Relaxed structures from a DFT study of these cases:
- an O vacancy with added 2 Cl near the interface of amorphous SiO2 on amorphous InGaZnO4 (model 2)
- an O vacancy near the interface of amorphous SiO2 on amorphous InGaZnO4 (model 2)

They can include metastable forms and reference structures, such as a clean host or a free molecule. Learned potentials proposed many of the starting structures, and made any amorphous part.

A periodic cell (Cl2Ga20In20O149Si35Zn20, charge +2), relaxed in HSE06:
246
Lattice="11 0 0 0 11 0 0 0 26.7144" pbc="T T T"
O 4.706 3.159 0.008
In 8.369 5.773 0.057
Zn 8.995 1.15 0.187
O 6.95 1.457 0.168
Zn 10.706 3.509 0.612
O 7.188 3.963 0.569
O 6.659 6.902 0.69
Zn 5.843 0.108 0.832
O 6.79 9.455 0.866
O 9.744 10.526 0.914
Ga 2.535 10.511 1.047
Zn 2.714 7.588 1.163
O 9.778 7.799 1.23
Zn 2.343 2.568 1.734
O 3.988 6.295 1.739
O 9.519 2.378 1.768
O 1.507 9.149 1.799
O 4.228 10.99 1.75
O 0.989 4.067 2.033
O 1.632 0.839 2.125
O 9.067 5.346 2.052
In 8.53 9.204 2.154
Zn 10.768 6.553 2.277
Zn 10.585 0.72 2.37
In 7.925 3.472 2.554
In 5.77 6.675 2.586
O 3.487 3.326 3.034
O 1.521 6.825 2.972
In 2.885 5.271 3.195
O 6.645 2.053 3.362
O 7.503 7.671 3.408
Ga 4.596 10.28 3.433
O 9.015 10.772 3.463
Ga 1.721 8.585 3.611
O 6.803 5.114 3.679
O 3.609 8.762 3.741
In 0.11 3.581 3.83
Ga 8.537 6.019 3.784
O 6.388 10.222 3.784
Zn 4.854 2.414 4.029
Ga 7.491 0.663 4.224
Zn 1.953 0.784 4.173
O 0.21 1.614 4.259
O 9.183 4.065 4.362
O 10.113 6.745 4.364
O 3.888 0.628 4.476
O 4.494 6.275 4.475
O 0.987 9.982 4.619
Zn 10.124 0.08 5.13
O 1.585 4.65 5.086
Zn 6.94 8.705 5.087
Ga 5.804 5.182 5.358
Ga 3.793 7.717 5.501
O 8.599 1.316 5.579
O 4.638 3.683 5.591
O 1.889 7.781 5.573
In 0.336 6.357 5.997
O 5.077 9.026 6.007
Ga 2.844 3.64 6.097
O 8.386 9.566 6.065
O 6.75 6.81 6.174
O 2.471 1.825 6.325
In 8.961 3.243 6.319
O 6.112 1.057 6.404
In 4.323 0.085 6.497
O 7.054 4.304 6.516
Ga 1.176 9.486 6.455
O 0.053 10.97 6.918
O 9.581 5.39 6.999
Zn 7.814 0.414 7.209
O 10.87 3.034 7.21
O 4.058 6.691 7.168
Ga 0.909 1.535 7.324
O 2.76 9.879 7.308
Zn 6.153 2.756 7.377
Ga 7.825 5.89 7.368
O 10.958 8.314 7.425
Zn 5.644 7.794 7.514
Ga 9.171 8.891 7.525
O 2.934 4.084 7.883
O 8.065 2.342 8.114
O 1.13 6.064 8.105
Zn 10.823 4.576 8.369
Ga 3.01 5.868 8.402
O 8.404 7.512 8.502
O 4.461 0.602 8.667
Zn 3.424 2.373 8.702
O 8.501 10.223 8.696
O 1.706 1.522 8.997
O 7.171 5.509 9.105
O 5.556 8.786 9.091
O 5.362 3.083 9.191
Ga 0.711 7.722 9.168
In 3.643 9.651 9.165
O 2.662 7.593 9.621
Ga 8.658 2.695 9.801
Zn 10.052 10.682 9.822
O 9.532 4.416 9.989
Ga 5.827 4.673 10.005
Ga 8.737 6.284 9.995
O 0.586 9.468 9.953
O 10.111 1.601 10.056
In 7.293 9.089 10.139
O 4.019 5.357 10.162
O 10.576 6.782 10.293
In 5.38 1.264 10.446
Ga 0.827 2.082 10.469
O 7.382 2.02 10.996
O 1.404 3.782 10.954
O 3.515 10.471 11.066
Zn 0.097 5.135 11.213
O 3.663 2.263 11.311
Ga 3.502 7.029 11.265
O 8.027 7.385 11.384
O 8.926 10.011 11.384
O 6.229 10.527 11.398
Ga 3.224 4.141 11.488
O 6.563 4.769 11.668
In 1.555 10 11.703
O 5.206 7.596 11.804
O 1.05 1.023 11.943
In 7.839 0.553 12.417
O 2.56 5.787 12.351
O 2.708 8.367 12.426
In 4.647 9.473 12.528
In 9.269 8.555 12.811
In 6.652 6.424 12.915
O 4.32 3.98 13.05
In 2.635 1.712 13.112
Zn 6.225 3.48 13.093
Cl 10.136 2.285 13.203
Cl 10.516 6.069 13.254
Zn 1.453 7.271 13.432
O 0.273 9.089 13.386
O 9.065 3.513 13.477
O 6.355 1.614 13.614
O 2.181 10.788 13.898
O 8.516 10.403 14.032
O 8.055 7.491 14.157
O 5.214 10.345 14.234
In 3.471 5.288 14.315
O 7.195 4.755 14.398
O 5.122 6.69 14.452
O 2.167 3.217 14.563
Si 0.963 10.035 14.611
Si 5.493 0.81 14.758
O 4.055 1.629 14.94
Si 8.479 3.981 14.976
O 2.182 6.659 15.189
O 10.798 10.954 15.216
Si 9.284 10.436 15.465
Si 3.117 2.708 15.766
O 8.066 2.656 15.765
Si 8.054 7.822 15.77
O 1.419 9.051 15.79
O 9.601 4.734 15.89
Si 5.216 7.463 15.89
O 3.958 8.453 16.011
O 9.251 8.889 15.955
O 6.552 8.328 16.083
O 6.164 0.929 16.218
O 4.026 4.042 16.161
Si 2.455 7.908 16.222
O 8.657 0.297 16.643
Si 7.588 1.477 16.75
O 8.282 6.644 16.826
O 2.391 2.087 17.021
O 5.053 6.295 17.005
Si 9.305 5.495 17.318
Si 4.77 4.787 17.458
O 2.283 7.504 17.745
O 6.113 4.025 17.81
O 10.496 6.17 18.172
O 0.427 0.806 18.256
O 7.552 1.983 18.268
O 8.617 4.435 18.301
Si 1.726 1.78 18.465
Si 7.365 3.523 18.715
O 3.742 4.7 18.668
O 1.258 3.155 19.163
O 2.855 1.016 19.344
Si 2.462 7.868 19.312
O 9.834 9.727 19.256
Si 10.725 0.07 19.529
O 2.938 9.382 19.544
Si 10.772 6.5 19.764
O 1.041 7.477 19.944
O 3.576 6.945 19.991
Si 3.752 5.363 20.16
O 9.782 1.12 20.331
O 7.165 3.624 20.282
Si 2.554 10.747 20.322
O 9.582 7.383 20.431
O 0.026 5.071 20.497
O 0.96 10.712 20.524
Si 1.161 3.91 20.599
Si 9.235 8.96 20.598
O 5.169 5.196 20.843
O 7.647 9.053 20.935
O 2.561 4.64 20.952
Si 6.356 4.336 21.48
O 0.936 2.77 21.719
O 3.27 10.937 21.738
Si 9.332 0.562 21.793
O 9.803 9.961 21.8
O 7.719 0.52 21.914
O 5.575 9.903 22.218
Si 7.168 10 22.19
O 5.696 3.141 22.32
O 7.275 5.341 22.298
O 10.007 1.475 22.932
Si 4.33 10.644 22.914
Si 0.429 2.224 23.149
O 8.72 7.357 23.319
O 9.588 4.974 23.4
Si 8.209 5.826 23.517
O 4.871 0.997 23.614
Si 5.226 2.559 23.718
O 7.769 9.682 23.668
O 1.352 1.2 24.022
O 3.692 9.729 24.074
O 3.866 3.299 24.24
O 0.447 3.46 24.169
O 0.921 5.971 24.285
Si 8.808 8.62 24.327
Si 10.751 4.865 24.483
O 6.399 2.853 24.803
O 3.242 7.238 24.794
O 10.254 9.11 24.77
O 7.52 5.603 24.928
Si 3.947 8.635 25.23
Si 2.039 6.331 25.389
O 5.55 8.411 25.382
Si 1.156 1.264 25.641
O 8.119 8.152 25.75
Si 3.408 3.493 25.764
O 2.701 4.925 25.971
O 10.206 4.885 26.032
O 10.745 1.843 26.167
O 2.329 2.332 26.287
O 1.462 10.8 26.25
Si 6.318 2.916 26.418
Si 6.691 8.241 26.486
O 1.312 7.154 26.576
In 10.992 9.021 26.682
O 3.473 9.095 26.701

A periodic cell (Cl2Ga20In20O149Si35Zn20, charge +1, net moment 1 μB), relaxed in HSE06:
246
Lattice="11 0 0 0 11 0 0 0 26.7144" pbc="T T T"
O 4.747 3.164 0.023
In 0.022 9.053 0.025
In 8.399 5.755 0.061
O 3.541 9.067 0.078
Zn 9.032 1.175 0.202
O 6.991 1.463 0.178
Zn 10.753 3.526 0.606
O 7.221 3.971 0.584
O 6.714 6.896 0.716
Zn 5.905 0.118 0.882
O 6.849 9.464 0.875
O 9.779 10.567 0.948
Ga 2.574 10.531 1.073
Zn 2.719 7.591 1.207
O 9.804 7.864 1.292
O 9.548 2.424 1.747
Zn 2.369 2.583 1.743
O 4.02 6.29 1.725
O 4.267 0.02 1.752
O 1.507 9.185 1.797
O 1.033 4.1 2.014
O 9.111 5.37 2.048
O 1.678 0.859 2.132
In 8.548 9.256 2.219
Zn 10.784 6.582 2.293
Zn 10.605 0.763 2.388
In 7.958 3.474 2.579
In 5.79 6.687 2.59
O 1.547 6.864 2.946
O 3.496 3.347 3.053
In 2.896 5.296 3.182
O 6.662 2.064 3.354
O 7.522 7.677 3.426
Ga 4.617 10.277 3.425
O 8.975 10.833 3.491
Ga 1.71 8.623 3.614
O 6.825 5.126 3.657
O 3.606 8.773 3.722
In 0.14 3.634 3.812
Ga 8.567 6.04 3.783
O 6.409 10.214 3.75
Zn 4.875 2.421 3.994
Zn 1.978 0.857 4.216
O 0.2 1.66 4.184
Ga 7.421 0.698 4.357
O 9.218 4.126 4.353
O 10.134 6.782 4.385
O 3.937 0.635 4.463
O 4.502 6.291 4.461
O 0.995 10.034 4.597
O 1.604 4.718 5.04
Zn 10.132 0.121 5.084
Zn 6.958 8.718 5.094
Ga 5.828 5.212 5.332
Ga 3.781 7.741 5.478
O 8.681 1.403 5.569
O 4.689 3.684 5.583
O 1.867 7.826 5.555
Ga 2.858 3.665 6.016
In 0.333 6.403 6.042
O 5.093 9.033 5.976
O 2.388 1.877 6.112
O 8.4 9.602 6.056
O 6.236 1.015 6.182
O 6.728 6.832 6.177
In 9.029 3.316 6.324
O 7.121 4.348 6.445
Ga 1.175 9.546 6.441
In 4.413 0.067 6.454
O 0.042 0.023 6.861
O 9.589 5.448 7.061
O 4.019 6.739 7.125
Zn 7.927 0.494 7.206
Ga 0.919 1.584 7.234
Zn 6.179 2.76 7.162
O 10.925 3.122 7.196
O 2.775 9.941 7.247
Ga 7.801 5.912 7.374
Zn 5.607 7.805 7.517
O 10.969 8.407 7.478
Ga 9.175 8.953 7.532
O 2.891 4.12 7.781
O 8.094 2.361 8.057
O 1.131 6.16 8.132
Ga 2.989 5.888 8.348
Zn 10.914 4.614 8.426
O 4.556 0.658 8.527
O 8.35 7.58 8.475
Zn 3.454 2.496 8.711
O 8.486 10.277 8.695
O 1.756 1.491 8.859
O 5.525 3.18 8.915
O 7.083 5.594 9.12
O 5.481 8.81 9.079
In 3.603 9.799 9.14
Ga 0.696 7.868 9.24
O 2.607 7.818 9.62
Ga 8.644 2.735 9.752
O 10.135 1.666 9.901
Ga 5.691 4.687 9.92
Ga 8.688 6.344 9.935
Zn 9.963 10.742 9.925
O 9.435 4.492 9.974
O 3.95 5.531 10.023
In 7.223 9.124 10.082
O 0.52 9.598 10.086
In 5.395 1.442 10.337
Ga 0.865 2.17 10.273
O 10.497 6.905 10.292
O 1.242 3.992 10.519
O 3.766 2.672 10.659
O 7.345 2.185 10.994
O 3.482 10.658 11.004
Zn 10.948 5.21 11.181
Ga 3.452 7.205 11.205
Ga 2.982 4.199 11.3
O 6.139 10.631 11.272
O 7.91 7.335 11.351
O 8.779 9.927 11.382
O 1.253 1.339 11.815
O 6.092 4.734 11.754
O 5.123 7.781 11.835
In 1.548 10.29 11.769
O 2.616 5.929 12.261
O 2.648 8.584 12.436
In 7.629 0.379 12.523
In 4.557 9.689 12.499
Zn 7.093 3.34 12.713
Cl 9.627 1.704 12.771
In 6.459 6.473 12.77
In 9.18 8.427 12.779
O 3.043 3.531 13.017
Cl 10.575 5.995 13.253
Zn 1.451 7.37 13.359
O 0.12 9.034 13.428
O 6.21 1.72 13.455
In 1.631 2.138 13.681
O 1.676 0.042 13.97
O 8.251 4.175 13.972
O 7.994 7.16 14.069
O 8.263 10.052 14.067
O 5.206 10.481 14.216
O 10.678 2.918 14.283
In 3.181 5.085 14.31
O 5.051 6.239 14.453
Si 5.361 1.009 14.661
Si 0.674 10.01 14.671
O 3.878 1.659 14.932
Si 9.293 3.532 14.997
O 2.066 6.65 15.135
O 2.048 3.448 15.355
O 10.448 10.745 15.393
Si 8.964 10.12 15.536
Si 7.999 7.437 15.69
O 1.43 9.092 15.745
O 8.552 2.35 15.829
Si 5.125 7.204 15.795
O 3.956 8.307 15.753
O 6.507 7.986 15.957
O 9.12 8.562 15.966
O 6.115 1.292 16.067
Si 3.263 2.666 16.053
O 10.02 4.54 16.062
Si 2.431 7.904 16.123
O 4.37 3.847 16.265
Si 7.594 1.407 16.708
O 8.272 6.239 16.713
O 8.192 10.912 16.684
O 4.894 6.242 17.063
O 2.752 1.861 17.311
Si 9.45 5.319 17.358
Si 4.921 4.711 17.531
O 2.343 7.604 17.68
O 6.386 4.241 17.894
O 7.528 1.944 18.225
O 10.484 6.221 18.214
O 0.569 0.745 18.363
O 8.881 4.238 18.403
Si 1.868 1.711 18.641
O 3.91 4.493 18.748
Si 7.517 3.472 18.752
O 1.35 3.13 19.206
Si 2.541 7.842 19.264
O 9.858 9.704 19.308
Si 10.8 0.008 19.594
O 3.032 9.333 19.617
O 2.898 0.994 19.658
Si 10.832 6.505 19.789
O 3.649 6.854 19.857
O 1.127 7.452 19.914
Si 3.844 5.296 20.164
O 7.249 3.559 20.318
O 9.87 1.089 20.376
O 0.103 5.07 20.508
O 9.674 7.379 20.521
Si 2.584 10.633 20.472
Si 1.232 3.909 20.627
O 0.986 10.553 20.606
Si 9.278 8.943 20.661
O 5.251 5.206 20.89
O 2.634 4.638 20.986
O 7.688 9.028 21
Si 6.441 4.319 21.489
O 0.981 2.775 21.748
Si 9.381 0.556 21.835
O 7.766 0.512 21.944
O 9.832 9.951 21.864
O 3.248 10.772 21.909
Si 7.22 9.992 22.246
O 5.762 3.143 22.343
O 7.37 5.333 22.285
O 5.627 9.892 22.298
O 10.045 1.486 22.965
Si 4.387 10.617 23.019
Si 0.473 2.232 23.176
O 8.774 7.37 23.342
O 9.663 4.994 23.396
Si 8.276 5.83 23.518
O 4.912 1.014 23.633
Si 5.275 2.573 23.737
O 7.823 9.691 23.727
O 1.397 1.203 24.035
O 0.501 3.471 24.192
O 3.78 9.76 24.226
O 3.917 3.319 24.253
O 0.986 5.982 24.294
Si 8.869 8.621 24.365
Si 10.812 4.882 24.491
O 6.445 2.862 24.823
O 3.294 7.243 24.843
O 10.309 9.117 24.812
O 7.575 5.588 24.919
Si 4.014 8.616 25.325
Si 2.082 6.34 25.423
O 5.614 8.374 25.424
Si 1.207 1.264 25.656
Si 3.451 3.501 25.778
O 8.184 8.123 25.779
O 2.738 4.926 25.993
O 10.252 4.905 26.031
O 10.796 1.846 26.174
O 2.378 2.336 26.291
O 1.526 10.802 26.256
Si 6.357 2.919 26.437
Si 6.761 8.236 26.522
O 1.336 7.155 26.598

A periodic cell (Cl2Ga20In20O149Si35Zn20), relaxed in HSE06:
246
Lattice="11 0 0 0 11 0 0 0 26.7144" pbc="T T T"
In 8.325 5.784 0.035
In 10.979 9.121 0.034
Zn 8.993 1.236 0.205
O 6.949 1.487 0.159
Zn 10.701 3.587 0.626
O 7.195 3.992 0.55
O 6.639 6.939 0.672
Zn 5.865 0.161 0.91
O 6.809 9.509 0.859
O 9.73 10.633 0.962
Ga 2.539 10.593 1.057
Zn 2.673 7.656 1.17
O 9.763 7.941 1.294
O 9.491 2.472 1.748
Zn 2.339 2.657 1.746
O 3.951 6.356 1.687
O 4.217 0.077 1.756
O 1.482 9.235 1.776
O 0.974 4.14 2.031
O 9.045 5.433 2.026
O 1.625 0.93 2.098
In 8.508 9.333 2.237
Zn 10.728 6.637 2.28
Zn 10.548 0.832 2.416
In 7.914 3.537 2.592
In 5.722 6.752 2.563
O 3.545 3.448 2.945
O 1.489 6.917 2.947
In 2.867 5.361 3.199
O 6.623 2.138 3.385
O 7.451 7.762 3.393
Ga 4.566 10.391 3.467
O 8.963 10.911 3.536
O 6.77 5.185 3.637
Ga 1.675 8.685 3.612
O 3.573 8.868 3.681
O 6.368 10.333 3.729
Ga 8.475 6.104 3.766
In 0.105 3.714 3.866
Zn 4.829 2.529 4.032
Zn 1.927 0.868 4.159
O 0.205 1.733 4.207
O 10.038 6.871 4.329
Ga 7.397 0.778 4.382
O 9.167 4.175 4.372
O 4.486 6.39 4.39
O 3.847 0.753 4.47
O 0.927 10.114 4.576
O 1.6 4.736 5.041
Zn 6.866 8.809 5.064
Zn 10.12 0.279 5.165
Ga 5.765 5.293 5.344
Ga 3.766 7.847 5.436
O 1.85 7.934 5.497
O 4.591 3.809 5.58
O 8.603 1.456 5.651
In 0.223 6.56 5.963
O 5.046 9.145 5.97
O 6.753 6.858 6.096
O 8.213 9.729 6.106
Ga 2.824 3.757 6.15
O 6.11 1.184 6.259
O 2.509 1.936 6.39
In 8.974 3.357 6.407
Ga 1.132 9.625 6.435
O 7.029 4.362 6.464
In 4.253 0.305 6.555
O 0.066 0.129 6.919
O 4.065 6.761 6.981
O 9.568 5.384 7.071
O 10.916 3.065 7.191
Zn 7.748 0.532 7.273
Zn 6.1 2.861 7.349
Ga 7.801 5.939 7.348
O 10.808 8.491 7.301
O 2.707 10.069 7.256
Ga 0.998 1.603 7.441
Zn 5.644 7.854 7.435
Ga 9.025 8.984 7.525
O 2.75 4.366 7.869
O 1.034 6.341 7.852
O 8.021 2.413 8.202
Zn 0.256 4.596 8.229
Ga 2.945 6.228 8.323
O 8.292 7.533 8.404
O 4.708 0.39 8.644
O 8.396 10.292 8.747
O 5.253 3.195 9.089
O 7.204 5.407 9.068
Ga 0.57 7.88 9.091
O 5.503 8.561 9.147
In 3.666 9.596 9.1
O 1.692 1.755 9.162
O 2.466 7.853 9.246
Zn 3.182 3.105 9.272
O 4.129 5.809 9.845
Ga 8.528 2.771 9.923
Ga 5.699 4.796 9.936
O 0.45 9.613 9.89
Ga 8.708 6.225 9.96
Zn 9.899 10.748 9.961
In 7.166 9.112 10.152
O 9.992 1.679 10.309
Cl 1.195 4.901 10.281
O 10.298 7.207 10.333
In 5.278 1.321 10.38
O 9.194 4.428 10.519
Ga 0.815 1.755 10.736
O 3.467 10.286 11.048
O 7.229 2.111 11.131
O 3.647 2.438 11.101
O 7.859 7.305 11.258
Ga 3.678 6.682 11.394
O 8.773 9.913 11.438
O 6.117 10.573 11.39
In 1.591 9.661 11.633
O 6.043 4.876 11.727
Zn 10.472 4.166 11.946
O 2.295 7.727 11.978
O 0.701 0.477 12.057
O 1.11 2.995 12.144
O 5.062 7.63 12.214
In 9.61 8.189 12.227
In 7.736 0.474 12.44
Ga 3.002 3.319 12.56
O 2.968 5.284 12.628
In 4.556 9.611 12.691
Zn 6.386 3.364 12.94
In 6.798 6.468 12.872
Cl 10.512 6.021 13.363
Zn 1.639 6.674 13.389
O 0.27 8.883 13.406
O 6.457 1.542 13.721
In 0.416 1.704 13.723
O 9.91 3.15 13.729
O 4.521 3.414 13.67
O 2.578 10.045 13.707
O 7.797 4.691 13.842
O 9.24 0.409 13.867
O 8.169 7.814 13.922
O 5.606 10.209 14.322
In 4.034 5.211 14.444
O 2.221 2.623 14.471
Si 1.25 9.637 14.48
O 5.618 6.474 14.66
Si 8.875 3.893 14.755
Si 5.767 0.68 14.929
O 0.377 10.935 15.082
O 2.49 6.447 15.195
Si 9.703 10.841 15.28
O 4.377 1.31 15.496
Si 8.284 8.082 15.519
O 7.956 2.885 15.624
Si 3.259 2.427 15.713
O 9.211 9.387 15.7
O 1.542 8.774 15.81
O 9.794 4.614 15.926
Si 5.509 7.316 16.048
O 4.192 8.249 16.043
O 6.766 0.674 16.232
O 3.945 3.915 16.224
Si 2.671 7.705 16.222
O 6.818 8.21 16.224
O 8.976 6.942 16.395
O 9.383 0.853 16.482
Si 7.985 1.647 16.643
O 2.348 2.039 16.985
O 5.234 6.095 17.107
Si 9.394 5.599 17.154
Si 4.702 4.622 17.521
O 2.498 7.359 17.769
O 5.903 3.692 17.988
O 8.202 4.911 18.004
O 7.969 2.217 18.153
O 10.528 6.018 18.229
O 0.483 0.731 18.281
Si 1.767 1.732 18.439
Si 7.398 3.653 18.616
O 3.623 4.737 18.682
O 1.3 3.093 19.181
O 2.897 0.966 19.327
Si 2.533 7.804 19.32
O 9.857 9.68 19.282
Si 10.779 0.008 19.545
O 3.006 9.327 19.523
Si 10.82 6.444 19.774
O 1.063 7.467 19.865
O 7.387 3.739 20.218
Si 3.768 5.314 20.195
O 3.565 6.903 20.152
O 9.854 1.072 20.347
Si 2.605 10.694 20.296
O 0.127 5.045 20.549
O 9.642 7.334 20.464
O 1.016 10.617 20.527
Si 1.225 3.846 20.615
Si 9.279 8.909 20.629
O 5.246 5.119 20.725
O 2.641 4.528 21.023
O 7.689 8.995 20.967
Si 6.485 4.368 21.405
O 0.948 2.704 21.716
O 3.318 10.907 21.71
Si 9.367 0.529 21.797
O 9.838 9.926 21.825
O 7.75 0.486 21.872
O 7.302 5.45 22.241
O 5.608 9.878 22.221
Si 7.201 9.975 22.193
O 5.86 3.173 22.282
O 9.998 1.463 22.944
Si 4.377 10.666 22.895
Si 0.42 2.223 23.155
O 8.783 7.403 23.337
O 9.588 5.005 23.372
O 4.936 1.047 23.516
Si 8.227 5.881 23.491
Si 5.309 2.603 23.664
O 7.791 9.707 23.683
O 1.348 1.22 24.03
O 0.438 3.495 24.129
O 3.731 9.81 24.092
O 3.939 3.339 24.179
O 0.921 6.008 24.267
Si 8.837 8.66 24.358
Si 10.751 4.901 24.462
O 6.454 2.868 24.782
O 3.227 7.322 24.777
O 10.262 9.181 24.819
O 7.506 5.642 24.881
Si 3.954 8.7 25.246
Si 2.04 6.388 25.373
O 5.556 8.461 25.388
Si 1.164 1.323 25.651
Si 3.44 3.538 25.701
O 8.126 8.164 25.754
O 2.736 4.972 25.89
O 10.187 4.926 26.001
O 10.757 1.917 26.166
O 2.353 2.394 26.233
O 1.466 10.862 26.255
Si 6.335 2.942 26.398
Si 6.7 8.291 26.496
O 1.301 7.188 26.562
O 4.727 3.204 26.666
O 3.473 9.159 26.708

A periodic cell (Cl2Ga20In20O149Si35Zn20), relaxed in HSE06:
246
Lattice="11 0 0 0 11 0 0 0 26.7144" pbc="T T T"
In 8.326 5.771 0.029
O 3.489 9.126 0.033
In 10.973 9.124 0.026
Zn 8.991 1.242 0.207
O 6.948 1.493 0.166
Zn 10.72 3.585 0.63
O 7.192 3.993 0.565
O 6.656 6.931 0.685
O 6.829 9.505 0.85
Zn 5.877 0.15 0.901
O 9.733 10.639 0.956
Ga 2.547 10.576 1.056
Zn 2.672 7.635 1.188
O 9.77 7.955 1.304
O 4.229 0.071 1.749
O 9.507 2.473 1.747
O 3.975 6.343 1.702
Zn 2.352 2.646 1.756
O 1.478 9.235 1.783
O 1 4.136 2.03
O 9.07 5.437 2.02
O 1.64 0.916 2.092
In 8.517 9.349 2.244
Zn 10.75 6.645 2.261
Zn 10.561 0.835 2.411
In 7.945 3.541 2.601
In 5.744 6.754 2.573
O 1.512 6.911 2.928
O 3.539 3.422 2.994
In 2.888 5.355 3.203
O 6.658 2.145 3.398
O 7.475 7.762 3.396
Ga 4.6 10.368 3.449
O 8.986 10.919 3.54
O 6.809 5.194 3.637
Ga 1.687 8.679 3.606
O 3.593 8.85 3.67
O 6.405 10.33 3.697
Ga 8.52 6.117 3.756
In 0.152 3.719 3.879
Zn 4.867 2.513 4.021
Zn 1.963 0.856 4.136
O 0.249 1.735 4.198
O 10.073 6.891 4.335
Ga 7.408 0.782 4.42
O 9.216 4.198 4.367
O 4.52 6.379 4.416
O 3.883 0.729 4.461
O 0.965 10.112 4.585
O 1.663 4.737 5.026
Zn 10.157 0.279 5.148
Zn 6.918 8.821 5.055
Ga 5.835 5.304 5.34
Ga 3.784 7.847 5.431
O 1.867 7.922 5.479
O 8.668 1.482 5.638
O 4.676 3.792 5.604
O 5.076 9.156 5.927
In 0.225 6.628 6.013
Ga 2.879 3.731 6.09
O 6.793 6.883 6.125
O 8.268 9.733 6.094
O 6.187 1.125 6.198
O 2.577 1.914 6.389
In 9.044 3.389 6.392
O 7.118 4.406 6.441
Ga 1.155 9.619 6.439
In 4.308 0.249 6.522
O 0.106 0.128 6.91
O 4.078 6.825 7.014
O 0.015 3.102 7.073
O 9.662 5.442 7.09
Zn 6.168 2.854 7.226
Zn 7.858 0.562 7.275
O 10.847 8.485 7.311
O 2.751 9.967 7.273
Ga 1.03 1.609 7.41
Ga 7.87 5.977 7.371
Zn 5.675 7.899 7.42
Ga 9.074 9.005 7.529
O 2.733 4.35 7.814
O 1.177 6.452 7.919
O 8.071 2.454 8.136
Zn 0.458 4.597 8.125
Ga 3.051 6.174 8.357
O 8.318 7.579 8.443
O 4.66 0.462 8.593
O 8.477 10.316 8.742
Zn 3.326 2.962 9.048
O 5.367 3.184 8.963
O 1.755 1.732 9.117
O 7.321 5.381 9.076
O 5.516 8.655 9.103
In 3.665 9.655 9.135
Ga 0.657 7.845 9.192
O 2.631 7.725 9.618
O 4.215 5.728 9.815
Ga 8.568 2.775 9.87
Ga 5.782 4.739 9.902
O 0.595 9.594 9.888
O 10.081 1.737 10.017
Ga 8.803 6.152 10.029
Zn 9.992 10.757 9.988
In 7.251 9.031 10.101
Cl 1.136 4.814 10.247
In 5.362 1.315 10.327
O 10.366 7.191 10.385
O 9.211 4.376 10.629
Ga 0.809 1.878 10.654
O 3.778 2.566 10.923
O 7.311 2 11.031
O 3.486 10.508 11.027
Ga 3.67 6.911 11.194
O 7.932 7.252 11.271
O 6.164 10.516 11.295
O 8.836 9.887 11.403
O 6.173 4.76 11.687
In 1.613 9.92 11.697
O 0.396 0.569 11.918
O 5.255 7.621 11.918
O 1.274 2.983 12.145
Zn 10.437 4.04 12.09
Ga 3.074 3.648 12.173
O 2.74 8.229 12.336
In 9.59 8.177 12.295
In 7.702 0.43 12.411
O 2.925 5.572 12.439
In 4.629 9.522 12.496
In 6.788 6.384 12.827
Zn 6.307 3.371 13.041
Zn 1.648 7.026 13.349
Cl 10.651 5.974 13.362
O 0.328 8.858 13.414
O 4.34 3.576 13.514
O 6.297 1.53 13.613
O 9.954 2.908 13.724
In 0.755 1.643 13.751
O 2.104 10.767 13.781
O 7.831 4.498 13.909
O 8.201 7.624 13.921
O 8.587 10.822 14.105
O 5.283 10.238 14.243
In 3.804 5.285 14.409
Si 1.05 9.836 14.537
O 5.488 6.495 14.552
Si 5.536 0.707 14.815
O 1.982 2.917 14.801
Si 8.931 3.67 14.777
O 10.977 10.948 15.113
O 2.383 6.597 15.178
O 4.183 1.45 15.3
Si 9.395 10.55 15.42
Si 8.274 7.852 15.531
O 8.08 2.621 15.663
Si 3.155 2.547 15.811
O 1.613 8.998 15.778
O 9.379 8.986 15.823
O 9.857 4.444 15.916
Si 5.47 7.35 15.946
O 4.184 8.317 15.989
O 6.791 8.231 16.086
O 6.431 0.688 16.182
O 3.946 4.011 16.21
Si 2.654 7.847 16.197
O 8.644 6.584 16.419
O 8.984 0.394 16.714
Si 7.755 1.434 16.695
O 5.228 6.177 17.058
O 2.514 2.046 17.186
Si 9.401 5.388 17.161
Si 4.709 4.714 17.499
O 2.475 7.49 17.737
O 5.92 3.798 17.947
O 8.404 4.574 18.122
O 7.678 2.001 18.204
O 10.505 6.04 18.162
O 0.48 0.787 18.316
Si 1.766 1.778 18.554
Si 7.341 3.505 18.659
O 3.636 4.811 18.672
O 1.251 3.159 19.212
Si 2.496 7.868 19.306
O 9.816 9.722 19.273
O 2.844 1.04 19.52
Si 10.735 0.045 19.551
O 2.951 9.388 19.557
Si 10.774 6.477 19.715
O 1.022 7.494 19.815
O 3.538 6.967 20.127
Si 3.747 5.378 20.189
O 7.266 3.631 20.253
O 9.806 1.103 20.36
O 9.59 7.366 20.4
Si 2.536 10.712 20.391
O 0.074 5.103 20.538
Si 1.183 3.92 20.637
Si 9.232 8.937 20.606
O 0.942 10.631 20.565
O 5.213 5.172 20.757
O 2.603 4.61 21.014
O 7.644 9.025 20.961
Si 6.42 4.354 21.421
O 0.921 2.776 21.744
Si 9.341 0.545 21.812
O 9.791 9.935 21.821
O 3.233 10.859 21.818
O 7.725 0.506 21.917
O 7.306 5.4 22.234
O 5.58 9.904 22.247
Si 7.174 9.988 22.208
O 5.761 3.19 22.31
O 10 1.466 22.955
Si 4.347 10.659 22.952
Si 0.414 2.238 23.17
O 8.763 7.385 23.32
O 9.596 4.998 23.378
Si 8.221 5.857 23.483
O 4.892 1.049 23.565
Si 5.259 2.607 23.699
O 7.769 9.685 23.69
O 1.35 1.229 24.035
O 3.898 3.348 24.218
O 0.434 3.491 24.17
O 3.733 9.797 24.157
O 0.924 6.005 24.279
Si 8.829 8.639 24.346
Si 10.75 4.903 24.475
O 6.42 2.876 24.799
O 3.234 7.296 24.808
O 10.255 9.164 24.806
O 7.504 5.618 24.876
Si 3.965 8.67 25.283
Si 2.031 6.38 25.397
O 5.566 8.43 25.403
Si 1.166 1.314 25.657
Si 3.421 3.539 25.743
O 8.136 8.133 25.751
O 2.708 4.967 25.943
O 10.189 4.931 26.014
O 10.761 1.905 26.177
O 1.476 10.846 26.249
O 2.348 2.38 26.263
Si 6.323 2.947 26.417
Si 6.718 8.277 26.502
O 1.29 7.192 26.576
O 4.716 3.209 26.702
